Relaxed structures from a DFT study of V on Ru's site at the prismatic ⟨a⟩ edge dislocation in Ru (P63/mmc)

They can include metastable forms and reference structures, such as a clean host or a free molecule. Learned potentials proposed many of the starting structures, and made any amorphous part.

The defect in the dipole's cell (Ru647V), relaxed in PBEsol with the first 418 atoms held:
648
Lattice="36.5623 0 0 1.2785 27.9945 0 0 0 8.4954" pbc="T T T"
Ru 16.396 1.511 0.001
Ru 13.59 1.647 0.001
Ru 35.95 1.571 0.001
Ru 2.203 1.706 0.001
Ru 5.069 1.844 0.001
Ru 10.767 1.772 0.001
Ru 7.897 1.909 0.001
Ru 20.654 3.629 0.001
Ru 17.89 3.741 0.001
Ru 31.65 3.666 0.001
Ru 34.426 3.784 0.001
Ru 0.657 3.914 0.001
Ru 15.121 3.865 0.001
Ru 12.313 3.998 0.001
Ru 3.474 4.056 0.001
Ru 9.509 4.143 0.001
Ru 6.395 4.243 0.001
Ru 22.066 5.915 0.001
Ru 24.777 5.869 0.001
Ru 27.488 5.876 0.001
Ru 30.207 5.932 0.001
Ru 19.352 6 0.001
Ru 32.933 6.026 0.001
Ru 16.627 6.112 0.001
Ru 35.669 6.143 0.001
Ru 13.882 6.231 0.001
Ru 1.887 6.271 0.001
Ru 4.671 6.44 0
Ru 8.126 6.424 0.002
Ru 11.076 6.373 0.001
Ru 23.445 8.224 0.001
Ru 26.122 8.202 0.002
Ru 28.802 8.229 0.001
Ru 20.774 8.295 0.001
Ru 31.477 8.304 0.001
Ru 18.115 8.397 0.001
Ru 34.137 8.417 0.001
Ru 15.479 8.521 0.001
Ru 36.764 8.554 0.001
Ru 2.775 8.739 0.001
Ru 12.884 8.674 0.001
Ru 5.314 8.927 0
Ru 10.343 8.872 0.001
Ru 7.816 8.973 0
Ru 24.787 10.545 0.002
Ru 27.44 10.544 0.001
Ru 22.142 10.601 0.001
Ru 30.089 10.6 0.002
Ru 19.509 10.702 0.001
Ru 32.725 10.705 0.001
Ru 16.89 10.828 0.001
Ru 35.343 10.842 0.001
Ru 1.378 11.002 0.001
Ru 14.286 10.968 0.001
Ru 11.699 11.111 0
Ru 3.963 11.15 0
Ru 9.12 11.232 0
Ru 6.54 11.268 0
Ru 20.863 13.015 0.002
Ru 18.256 13.143 0.001
Ru 33.964 13.14 0.001
Ru 15.657 13.281 0.001
Ru 36.562 13.297 0.001
Ru 2.6 13.446 0.001
Ru 13.059 13.422 0.001
Ru 10.453 13.534 0
Ru 5.211 13.555 0
Ru 7.834 13.588 0
Ru 17.01 15.596 0.001
Ru 1.245 15.732 0.001
Ru 14.404 15.726 0.001
Ru 3.868 15.844 0.001
Ru 11.784 15.834 0.001
Ru 6.508 15.903 0
Ru 9.151 15.898 0
Ru 15.769 18.034 0.001
Ru 2.503 18.141 0.001
Ru 13.133 18.141 0.001
Ru 5.159 18.216 0.001
Ru 7.822 18.243 0
Ru 10.483 18.217 0.001
Ru 14.523 20.439 0.001
Ru 3.776 20.514 0.001
Ru 11.845 20.524 0.001
Ru 6.469 20.566 0.001
Ru 9.158 20.57 0.001
Ru 15.982 22.708 0.001
Ru 2.343 22.786 0.001
Ru 13.249 22.813 0.001
Ru 5.077 22.868 0.001
Ru 7.804 22.904 0.001
Ru 10.526 22.884 0.001
Ru 3.651 25.136 0.001
Ru 14.694 25.067 0.001
Ru 6.417 25.216 0.001
Ru 9.171 25.229 0.001
Ru 11.925 25.176 0.001
Ru 16.175 27.292 0.001
Ru 2.173 27.36 0.001
Ru 13.38 27.418 0.001
Ru 4.981 27.483 0.001
Ru 10.567 27.534 0.001
Ru 7.786 27.562 0.001
Ru 14.957 0.839 2.125
Ru 0.827 0.902 2.125
Ru 3.659 1.037 2.125
Ru 12.157 0.965 2.125
Ru 6.496 1.134 2.125
Ru 9.307 1.102 2.125
Ru 19.245 2.928 2.125
Ru 16.472 3.05 2.125
Ru 33.07 2.978 2.125
Ru 35.86 3.106 2.125
Ru 2.108 3.243 2.125
Ru 13.678 3.187 2.125
Ru 10.872 3.315 2.124
Ru 4.968 3.399 2.125
Ru 7.934 3.515 2.124
Ru 23.413 5.112 2.125
Ru 26.134 5.093 2.125
Ru 28.861 5.13 2.125
Ru 20.689 5.183 2.125
Ru 31.595 5.213 2.125
Ru 17.957 5.288 2.125
Ru 34.339 5.323 2.125
Ru 0.541 5.446 2.125
Ru 15.217 5.404 2.125
Ru 12.43 5.527 2.125
Ru 3.346 5.568 2.125
Ru 6.318 5.638 2.125
Ru 9.603 5.611 2.124
Ru 24.779 7.427 2.125
Ru 27.469 7.432 2.125
Ru 22.092 7.472 2.125
Ru 30.161 7.484 2.125
Ru 19.414 7.556 2.125
Ru 32.845 7.577 2.125
Ru 16.748 7.666 2.125
Ru 35.508 7.695 2.125
Ru 1.57 7.84 2.125
Ru 14.112 7.795 2.125
Ru 4.108 8.04 2.125
Ru 6.596 8.019 2.122
Ru 11.534 7.96 2.124
Ru 9.025 8.075 2.125
Ru 23.453 9.779 2.125
Ru 26.115 9.755 2.125
Ru 28.778 9.782 2.125
Ru 20.803 9.855 2.125
Ru 31.433 9.858 2.125
Ru 18.169 9.961 2.125
Ru 34.069 9.974 2.125
Ru 15.552 10.085 2.125
Ru 36.681 10.11 2.125
Ru 12.957 10.219 2.124
Ru 2.706 10.267 2.124
Ru 5.28 10.43 2.124
Ru 10.38 10.374 2.124
Ru 7.823 10.495 2.124
Ru 24.786 12.099 2.125
Ru 22.152 12.162 2.125
Ru 19.533 12.269 2.125
Ru 32.691 12.267 2.125
Ru 16.926 12.399 2.125
Ru 35.298 12.409 2.125
Ru 14.328 12.541 2.125
Ru 1.331 12.571 2.125
Ru 3.927 12.704 2.124
Ru 11.735 12.678 2.124
Ru 6.529 12.803 2.124
Ru 9.135 12.777 2.124
Ru 18.28 14.714 2.125
Ru 15.679 14.852 2.125
Ru 36.534 14.86 2.125
Ru 2.579 14.997 2.124
Ru 13.073 14.981 2.124
Ru 5.198 15.096 2.124
Ru 7.83 15.126 2.124
Ru 10.457 15.081 2.124
Ru 17.046 17.167 2.125
Ru 1.212 17.295 2.125
Ru 14.427 17.294 2.125
Ru 3.847 17.399 2.124
Ru 11.796 17.395 2.124
Ru 6.497 17.454 2.124
Ru 9.149 17.451 2.124
Ru 15.822 19.598 2.125
Ru 2.46 19.695 2.125
Ru 13.163 19.7 2.124
Ru 5.136 19.769 2.124
Ru 7.815 19.795 2.124
Ru 10.493 19.772 2.124
Ru 14.585 21.995 2.125
Ru 3.73 22.066 2.125
Ru 6.45 22.121 2.124
Ru 9.16 22.127 2.124
Ru 11.872 22.081 2.124
Ru 2.289 24.333 2.125
Ru 16.049 24.255 2.125
Ru 5.052 24.422 2.124
Ru 10.537 24.442 2.125
Ru 13.284 24.367 2.125
Ru 7.796 24.463 2.124
Ru 17.544 26.485 2.125
Ru 14.748 26.611 2.125
Ru 3.606 26.682 2.125
Ru 11.949 26.733 2.125
Ru 6.4 26.777 2.125
Ru 9.174 26.795 2.124
Ru 16.396 1.511 4.249
Ru 13.59 1.647 4.249
Ru 35.95 1.571 4.249
Ru 2.203 1.706 4.249
Ru 5.069 1.844 4.248
Ru 10.767 1.772 4.249
Ru 7.897 1.909 4.248
Ru 20.654 3.629 4.249
Ru 17.89 3.741 4.249
Ru 31.65 3.666 4.249
Ru 34.426 3.784 4.249
Ru 0.657 3.914 4.249
Ru 15.121 3.864 4.249
Ru 12.313 3.998 4.249
Ru 3.474 4.056 4.248
Ru 9.509 4.143 4.249
Ru 6.395 4.243 4.249
Ru 22.066 5.915 4.249
Ru 24.777 5.869 4.249
Ru 27.488 5.876 4.249
Ru 30.207 5.932 4.249
Ru 19.352 6 4.249
Ru 32.933 6.026 4.249
Ru 16.627 6.112 4.249
Ru 35.669 6.143 4.249
Ru 13.882 6.231 4.248
Ru 1.887 6.271 4.248
Ru 4.671 6.439 4.248
Ru 8.126 6.424 4.25
Ru 11.076 6.373 4.249
Ru 23.445 8.224 4.249
Ru 26.122 8.202 4.249
Ru 28.802 8.229 4.249
Ru 20.774 8.295 4.249
Ru 31.477 8.304 4.249
Ru 18.115 8.397 4.249
Ru 34.137 8.417 4.249
Ru 15.479 8.521 4.249
Ru 36.764 8.554 4.249
Ru 2.775 8.739 4.248
Ru 12.884 8.674 4.248
Ru 5.314 8.927 4.248
Ru 10.343 8.872 4.249
Ru 7.816 8.973 4.247
Ru 24.787 10.545 4.249
Ru 27.44 10.544 4.249
Ru 22.142 10.601 4.249
Ru 30.089 10.6 4.249
Ru 19.509 10.702 4.249
Ru 32.725 10.705 4.249
Ru 16.89 10.828 4.249
Ru 35.343 10.842 4.249
Ru 1.378 11.002 4.248
Ru 14.286 10.968 4.249
Ru 11.699 11.111 4.248
Ru 3.963 11.15 4.248
Ru 9.12 11.232 4.248
Ru 6.54 11.268 4.248
Ru 20.863 13.015 4.249
Ru 18.256 13.143 4.249
Ru 33.964 13.14 4.249
Ru 15.657 13.281 4.249
Ru 36.562 13.297 4.249
Ru 2.6 13.446 4.248
Ru 13.059 13.422 4.248
Ru 10.453 13.534 4.248
Ru 5.211 13.555 4.248
Ru 7.834 13.588 4.248
Ru 17.01 15.596 4.249
Ru 1.245 15.732 4.248
Ru 14.404 15.726 4.248
Ru 3.868 15.844 4.248
Ru 11.784 15.834 4.248
Ru 6.508 15.903 4.248
Ru 9.151 15.898 4.248
Ru 15.769 18.034 4.249
Ru 2.503 18.141 4.248
Ru 13.133 18.141 4.248
Ru 5.159 18.216 4.248
Ru 7.822 18.243 4.248
Ru 10.483 18.217 4.248
Ru 14.523 20.439 4.248
Ru 3.776 20.514 4.248
Ru 11.845 20.524 4.248
Ru 6.469 20.566 4.248
Ru 9.158 20.57 4.248
Ru 15.982 22.708 4.249
Ru 2.343 22.786 4.249
Ru 13.249 22.813 4.248
Ru 5.077 22.868 4.248
Ru 7.804 22.904 4.248
Ru 10.526 22.884 4.248
Ru 3.651 25.136 4.249
Ru 14.694 25.067 4.249
Ru 6.417 25.216 4.248
Ru 9.171 25.229 4.248
Ru 11.925 25.176 4.248
Ru 16.175 27.292 4.249
Ru 2.173 27.36 4.249
Ru 13.38 27.418 4.249
Ru 4.981 27.483 4.249
Ru 10.567 27.534 4.248
Ru 7.786 27.562 4.248
Ru 14.957 0.839 6.372
Ru 0.827 0.902 6.372
Ru 3.659 1.037 6.372
Ru 12.157 0.965 6.373
Ru 6.496 1.134 6.372
Ru 9.307 1.102 6.372
Ru 19.245 2.928 6.373
Ru 16.472 3.05 6.373
Ru 33.07 2.978 6.373
Ru 35.86 3.106 6.372
Ru 2.108 3.243 6.372
Ru 13.678 3.187 6.373
Ru 10.872 3.315 6.372
Ru 4.968 3.399 6.372
Ru 7.934 3.515 6.372
Ru 23.413 5.112 6.373
Ru 26.134 5.093 6.373
Ru 28.861 5.13 6.373
Ru 20.689 5.183 6.373
Ru 31.595 5.213 6.373
Ru 17.957 5.288 6.373
Ru 34.339 5.323 6.372
Ru 0.541 5.446 6.372
Ru 15.217 5.404 6.373
Ru 12.43 5.527 6.373
Ru 3.346 5.568 6.373
Ru 6.318 5.638 6.373
Ru 9.602 5.611 6.372
Ru 24.779 7.427 6.373
Ru 27.469 7.432 6.373
Ru 22.092 7.472 6.373
Ru 30.161 7.484 6.373
Ru 19.414 7.556 6.373
Ru 32.845 7.577 6.372
Ru 16.748 7.666 6.373
Ru 35.508 7.695 6.373
Ru 1.57 7.84 6.373
Ru 14.112 7.795 6.372
Ru 4.108 8.04 6.372
Ru 6.596 8.019 6.37
Ru 11.534 7.96 6.372
Ru 9.025 8.075 6.372
Ru 23.453 9.779 6.373
Ru 26.115 9.755 6.373
Ru 28.778 9.782 6.373
Ru 20.803 9.855 6.373
Ru 31.433 9.858 6.373
Ru 18.169 9.961 6.373
Ru 34.069 9.974 6.373
Ru 15.552 10.085 6.372
Ru 36.681 10.11 6.372
Ru 12.957 10.219 6.372
Ru 2.706 10.267 6.372
Ru 5.28 10.43 6.371
Ru 10.38 10.374 6.372
Ru 7.823 10.495 6.371
Ru 24.786 12.099 6.373
Ru 22.152 12.162 6.373
Ru 19.533 12.269 6.373
Ru 32.691 12.267 6.373
Ru 16.926 12.399 6.372
Ru 35.298 12.409 6.372
Ru 14.328 12.541 6.372
Ru 1.331 12.571 6.372
Ru 3.927 12.704 6.372
Ru 11.735 12.678 6.372
Ru 6.529 12.803 6.371
Ru 9.135 12.777 6.371
Ru 18.28 14.714 6.372
Ru 15.679 14.852 6.372
Ru 36.534 14.86 6.372
Ru 2.579 14.997 6.372
Ru 13.073 14.981 6.372
Ru 5.198 15.096 6.371
Ru 7.83 15.126 6.372
Ru 10.457 15.081 6.371
Ru 17.046 17.167 6.372
Ru 1.212 17.295 6.372
Ru 14.427 17.294 6.372
Ru 3.847 17.399 6.372
Ru 11.796 17.395 6.372
Ru 6.497 17.454 6.372
Ru 9.149 17.451 6.372
Ru 15.822 19.598 6.372
Ru 2.46 19.695 6.372
Ru 13.163 19.7 6.372
Ru 5.136 19.769 6.372
Ru 7.815 19.795 6.372
Ru 10.493 19.772 6.372
Ru 14.585 21.995 6.372
Ru 3.73 22.066 6.372
Ru 6.45 22.121 6.372
Ru 9.16 22.127 6.372
Ru 11.872 22.081 6.372
Ru 2.289 24.333 6.372
Ru 16.049 24.255 6.372
Ru 5.052 24.422 6.372
Ru 10.537 24.442 6.372
Ru 13.284 24.367 6.372
Ru 7.796 24.463 6.372
Ru 17.544 26.485 6.372
Ru 14.748 26.611 6.372
Ru 3.606 26.682 6.372
Ru 11.949 26.733 6.372
Ru 6.4 26.777 6.372
Ru 9.174 26.795 6.372
Ru 24.764 1.207 0.001
Ru 27.538 1.223 0.001
Ru 21.985 1.266 0.001
Ru 30.329 1.311 0.001
Ru 19.19 1.385 0.001
Ru 33.136 1.438 0.001
Ru 26.142 3.536 0.001
Ru 23.401 3.555 0.001
Ru 28.888 3.576 0.001
Ru 23.48 12.916 0.001
Ru 26.106 12.871 0.001
Ru 28.739 12.901 0.002
Ru 31.357 12.999 0.001
Ru 24.808 15.23 0.002
Ru 27.409 15.189 0.002
Ru 22.204 15.319 0.001
Ru 30.008 15.296 0.002
Ru 32.607 15.425 0.001
Ru 19.61 15.455 0.001
Ru 35.201 15.589 0.001
Ru 26.124 17.511 0.002
Ru 23.563 17.626 0.001
Ru 28.661 17.556 0.002
Ru 31.233 17.726 0.002
Ru 20.984 17.777 0.001
Ru 18.387 17.91 0.001
Ru 33.819 17.886 0.001
Ru 36.43 18.025 0.001
Ru 24.928 19.915 0.002
Ru 29.837 19.947 0.001
Ru 22.414 20.04 0.002
Ru 27.375 20.118 0.001
Ru 19.83 20.2 0.001
Ru 32.369 20.154 0.001
Ru 17.191 20.329 0.001
Ru 34.991 20.302 0.001
Ru 1.091 20.423 0.001
Ru 24.357 22.384 0.002
V 27.55 22.448 0.002
Ru 30.579 22.421 0.001
Ru 21.506 22.47 0.001
Ru 33.387 22.55 0.001
Ru 18.724 22.59 0.001
Ru 36.154 22.675 0.001
Ru 25.938 24.533 0.002
Ru 28.981 24.589 0.001
Ru 23.078 24.676 0.002
Ru 31.813 24.746 0.001
Ru 20.255 24.81 0.001
Ru 17.468 24.944 0.001
Ru 34.639 24.89 0.001
Ru 37.428 25.019 0.001
Ru 24.622 26.914 0.001
Ru 27.438 26.863 0.002
Ru 21.781 27.029 0.001
Ru 30.274 26.963 0.001
Ru 33.107 27.09 0.001
Ru 18.98 27.157 0.001
Ru 35.919 27.227 0.001
Ru 26.151 0.436 2.125
Ru 23.365 0.474 2.126
Ru 28.954 0.516 2.126
Ru 20.558 0.578 2.125
Ru 31.762 0.634 2.125
Ru 17.762 0.704 2.125
Ru 34.577 0.769 2.125
Ru 22.012 2.822 2.125
Ru 24.769 2.771 2.125
Ru 27.522 2.784 2.126
Ru 30.288 2.86 2.125
Ru 27.429 12.095 2.126
Ru 30.068 12.154 2.125
Ru 26.103 14.41 2.127
Ru 28.727 14.442 2.127
Ru 23.486 14.464 2.125
Ru 31.337 14.55 2.125
Ru 20.879 14.574 2.125
Ru 33.938 14.7 2.125
Ru 27.4 16.731 2.122
Ru 24.822 16.769 2.125
Ru 29.978 16.841 2.126
Ru 22.242 16.886 2.125
Ru 19.653 17.028 2.125
Ru 32.561 16.994 2.125
Ru 35.158 17.155 2.125
Ru 26.133 19.031 2.123
Ru 23.602 19.126 2.124
Ru 28.632 19.062 2.128
Ru 31.171 19.247 2.125
Ru 21.059 19.323 2.125
Ru 33.737 19.442 2.125
Ru 18.461 19.473 2.125
Ru 36.363 19.582 2.125
Ru 22.865 21.624 2.122
Ru 25.832 21.567 2.141
Ru 29.169 21.561 2.105
Ru 32.037 21.716 2.127
Ru 20.058 21.764 2.126
Ru 17.312 21.883 2.125
Ru 34.821 21.855 2.126
Ru 1.002 21.973 2.125
Ru 27.503 23.769 2.113
Ru 24.436 23.851 2.123
Ru 30.447 23.922 2.123
Ru 21.625 23.999 2.124
Ru 18.819 24.13 2.125
Ru 33.271 24.081 2.125
Ru 36.07 24.213 2.126
Ru 26.022 26.106 2.127
Ru 23.174 26.226 2.126
Ru 28.872 26.152 2.125
Ru 20.347 26.348 2.124
Ru 31.721 26.285 2.126
Ru 34.548 26.424 2.125
Ru 37.359 26.557 2.125
Ru 24.766 1.205 4.249
Ru 27.537 1.22 4.249
Ru 21.984 1.268 4.249
Ru 30.331 1.313 4.249
Ru 19.19 1.385 4.249
Ru 33.136 1.438 4.249
Ru 26.142 3.536 4.249
Ru 23.4 3.556 4.249
Ru 28.889 3.576 4.249
Ru 23.479 12.916 4.249
Ru 26.106 12.871 4.249
Ru 28.739 12.9 4.249
Ru 31.358 12.999 4.249
Ru 24.804 15.223 4.249
Ru 27.409 15.196 4.249
Ru 22.203 15.319 4.249
Ru 30.011 15.289 4.249
Ru 32.607 15.426 4.249
Ru 19.61 15.454 4.249
Ru 35.201 15.589 4.249
Ru 26.12 17.51 4.25
Ru 23.562 17.624 4.249
Ru 28.661 17.56 4.249
Ru 31.233 17.725 4.249
Ru 20.984 17.778 4.249
Ru 18.387 17.91 4.249
Ru 33.819 17.888 4.249
Ru 36.431 18.025 4.249
Ru 24.92 19.918 4.249
Ru 22.41 20.039 4.249
Ru 29.833 19.956 4.249
Ru 19.829 20.2 4.249
Ru 32.37 20.151 4.249
Ru 17.191 20.329 4.249
Ru 34.991 20.303 4.249
Ru 1.091 20.423 4.249
Ru 24.342 22.389 4.25
Ru 27.559 22.394 4.249
Ru 30.555 22.426 4.248
Ru 21.511 22.47 4.249
Ru 33.384 22.55 4.249
Ru 18.723 22.59 4.249
Ru 36.155 22.675 4.249
Ru 25.973 24.502 4.249
Ru 28.963 24.585 4.249
Ru 23.073 24.681 4.249
Ru 31.812 24.744 4.249
Ru 20.259 24.809 4.249
Ru 17.468 24.944 4.248
Ru 34.636 24.889 4.249
Ru 37.428 25.02 4.249
Ru 24.617 26.91 4.249
Ru 27.44 26.867 4.249
Ru 21.781 27.03 4.249
Ru 30.277 26.962 4.249
Ru 33.105 27.09 4.249
Ru 18.98 27.157 4.249
Ru 35.92 27.226 4.249
Ru 27.357 19.978 4.251
Ru 26.151 0.437 6.373
Ru 23.365 0.474 6.372
Ru 28.954 0.516 6.372
Ru 20.558 0.578 6.373
Ru 31.762 0.634 6.373
Ru 17.762 0.704 6.372
Ru 34.577 0.769 6.372
Ru 22.013 2.822 6.373
Ru 24.769 2.771 6.373
Ru 27.522 2.784 6.373
Ru 30.288 2.86 6.373
Ru 27.429 12.095 6.373
Ru 30.068 12.154 6.373
Ru 26.103 14.41 6.372
Ru 28.727 14.442 6.372
Ru 23.486 14.464 6.373
Ru 31.337 14.549 6.373
Ru 20.879 14.574 6.373
Ru 33.938 14.7 6.373
Ru 27.4 16.731 6.377
Ru 24.822 16.769 6.373
Ru 29.978 16.841 6.372
Ru 22.242 16.886 6.373
Ru 19.653 17.028 6.373
Ru 32.561 16.994 6.372
Ru 35.158 17.155 6.373
Ru 26.132 19.031 6.376
Ru 23.602 19.126 6.373
Ru 28.633 19.061 6.37
Ru 31.171 19.247 6.373
Ru 21.059 19.323 6.374
Ru 33.737 19.442 6.373
Ru 18.461 19.473 6.373
Ru 36.363 19.582 6.373
Ru 22.865 21.624 6.376
Ru 25.833 21.567 6.357
Ru 29.168 21.561 6.396
Ru 32.037 21.716 6.371
Ru 20.059 21.764 6.372
Ru 17.312 21.883 6.373
Ru 34.821 21.855 6.372
Ru 1.002 21.973 6.372
Ru 27.503 23.769 6.384
Ru 24.436 23.851 6.375
Ru 30.447 23.922 6.376
Ru 21.625 23.999 6.373
Ru 18.819 24.13 6.372
Ru 33.271 24.082 6.373
Ru 36.07 24.213 6.372
Ru 26.022 26.106 6.371
Ru 23.174 26.226 6.372
Ru 28.872 26.152 6.373
Ru 20.346 26.348 6.373
Ru 31.721 26.285 6.372
Ru 34.548 26.424 6.373
Ru 37.359 26.557 6.373
